Relaxed crystal structures

GaSI (Pca21), relaxed in r2SCAN+rVV10:
{"group": "Pca2_1", "cell": {"a": 6.447, "b": 9.297, "c": 6.065}, "sites": [["Ga", "4a", 0.0875, 0.1106, 0], ["S", "4a", 0.0706, 0.0974, 0.3824], ["I", "4a", 0.0307, 0.6482, 0.3782]]}

GaSI (I41/a), relaxed in r2SCAN+rVV10:
{"group": "I4_1/a", "origin": 2, "cell": {"a": 17.947, "c": 9.129}, "sites": [["Ga", "16f", 0.344, 0.0489, 0.3724], ["Ga", "16f", 0.3517, 0.9666, 0.9962], ["S", "16f", 0.3611, 0.9998, 0.7523], ["S", "16f", 0.3275, 0.9216, 0.3774], ["I", "16f", 0.4662, 0.1038, 0.4432], ["I", "16f", 0.466, 0.8973, 0.073]]}

Ga2SeS (P-3m1), relaxed in r2SCAN+rVV10:
{"group": "P-3m1", "cell": {"a": 3.668, "c": 15.828}, "sites": [["Ga", "2d", "1/3", "2/3", 0.1655], ["Ga", "2d", "1/3", "2/3", 0.3193], ["Se", "2d", "1/3", "2/3", 0.6051], ["S", "2d", "1/3", "2/3", 0.8996]]}

Ga2SeS (Pnma), relaxed in r2SCAN+rVV10:
{"group": "Pnma", "cell": {"a": 15.957, "b": 3.665, "c": 6.346}, "sites": [["Ga", "4c", 0.1738, 0.25, 0.0798], ["Ga", "4c", 0.3264, 0.25, 0.0726], ["S", "4c", 0.1088, 0.25, 0.4093], ["Se", "4c", 0.4012, 0.25, 0.4097]]}
